Relaxed surfaces of Sc2W3O12 (Pbcn)

Miller indices refer to the conventional cell with roughly a = 13.3 Å, b = 9.6 Å, c = 9.7 Å. A slab's termination, or an adsorbate's site, needn't be the most stable one. Unless it was free, the lattice is the bulk crystal's, which may come from another functional.

A (011) slab (96 O, 16 Sc and 24 W atoms), relaxed in r2SCAN:
136
Lattice="13.3645 0 0 0 13.6748 0 0 0 30.8973" pbc="T T F"
O 4.897 2.374 7.343
O 12.797 11.775 8.537
O 11.699 5.648 8.863
W 5.238 2.291 9.009
O 4.731 10.878 9.015
O 6.819 1.406 9.271
O 6.808 6.478 9.507
O 5.557 3.949 9.611
O 9.913 7.751 9.678
O 3.839 1.517 9.868
W 0.251 11.815 10.033
O 1.399 13.22 10.045
W 11.456 6.85 10.052
O 12.96 7.853 10.172
O 1.147 10.276 10.27
Sc 8.381 1.939 10.377
W 4.862 9.954 10.443
O 10.363 1.551 10.542
O 8.083 3.838 10.489
Sc 8.08 7.888 10.512
O 3.513 8.757 10.486
O 6.489 9.155 10.47
Sc 2.011 1.327 10.725
Sc 1.53 8.341 10.738
O 2.028 3.403 10.844
W 6.883 5.209 10.755
O 2.078 6.317 10.845
O 13.262 1.634 11.129
O 12.384 11.987 11.341
O 11.222 6.015 11.615
O 8.001 6.259 11.712
W 11.634 1.704 11.817
W 1.908 4.863 11.848
O 4.706 11.081 11.846
O 5.578 5.139 11.976
O 8.86 8.95 12.125
O 7.761 1.411 12.172
O 2.431 0.808 12.616
O 0.32 4.916 12.609
O 11.407 3.228 12.677
O 1.214 8.42 12.738
O 11.437 0.405 13.001
O 3.092 4.793 13.172
O 9.919 11.408 13.228
Sc 11.885 12.041 13.325
O 5.403 2.637 13.425
Sc 11.767 5.188 13.384
O 7.116 10.816 13.436
W 6.592 1.333 13.54
W 8.731 10.104 13.462
O 5.749 13.461 13.472
O 12.368 10.03 13.704
O 0.53 12.579 13.712
Sc 5.152 11.462 13.772
Sc 5.02 4.692 13.898
O 12.329 7.143 14.043
W 13.35 8.588 14.029
W 2.028 13.455 14.03
O 9.903 5.206 14.25
O 4.548 9.539 14.333
O 3.309 12.268 14.311
O 7.051 4.732 14.477
O 4.972 6.678 14.528
O 7.496 1.484 15.041
O 8.953 9.265 15.013
O 12.552 4.498 15.237
O 1.819 0.815 15.444
W 8.54 5.073 15.372
W 4.817 8.186 15.449
O 11.538 12.444 15.376
O 0.805 8.761 15.584
O 4.404 3.994 15.808
O 5.861 11.775 15.78
O 8.385 6.581 16.293
O 6.306 8.527 16.344
O 10.048 0.991 16.51
O 8.809 3.72 16.488
O 3.454 8.053 16.571
W 0.007 4.671 16.792
O 1.028 6.116 16.778
W 11.329 13.479 16.79
Sc 8.337 8.567 16.923
Sc 8.205 1.797 17.049
O 12.827 0.68 17.109
O 0.99 3.229 17.116
W 6.765 11.926 17.281
O 7.609 13.473 17.349
O 6.241 2.443 17.385
W 4.626 3.155 17.359
Sc 1.59 8.071 17.436
O 7.955 10.622 17.396
Sc 1.472 1.218 17.496
O 3.438 1.851 17.593
O 10.265 8.466 17.649
O 1.92 12.854 17.82
O 12.144 4.839 18.083
O 1.951 10.031 18.144
O 13.038 8.343 18.212
O 10.926 12.451 18.204
O 5.596 11.848 18.649
O 4.498 4.309 18.696
O 7.779 8.12 18.845
O 8.652 2.178 18.975
W 11.449 8.396 18.973
W 1.723 11.555 19.004
O 5.357 7 19.109
O 2.136 7.244 19.206
O 0.973 1.272 19.479
O 0.095 11.625 19.691
O 11.279 6.942 19.976
O 11.329 9.856 19.977
Sc 11.827 4.918 20.083
W 6.474 8.05 20.066
Sc 11.346 11.932 20.096
O 9.844 4.502 20.335
Sc 5.277 5.371 20.309
O 5.275 9.421 20.331
O 2.994 11.708 20.279
W 8.495 3.305 20.377
O 6.868 4.104 20.351
Sc 4.976 11.32 20.443
O 12.21 2.983 20.551
O 0.397 5.406 20.649
O 11.958 0.039 20.776
W 13.107 1.444 20.787
W 1.901 6.409 20.769
O 9.518 11.742 20.953
O 3.444 5.508 21.143
O 7.8 9.31 21.21
O 6.549 6.781 21.314
O 6.539 11.853 21.55
O 8.626 2.381 21.805
W 8.119 10.968 21.812
O 1.658 7.611 21.958
O 0.56 1.484 22.283
O 8.46 10.885 23.478
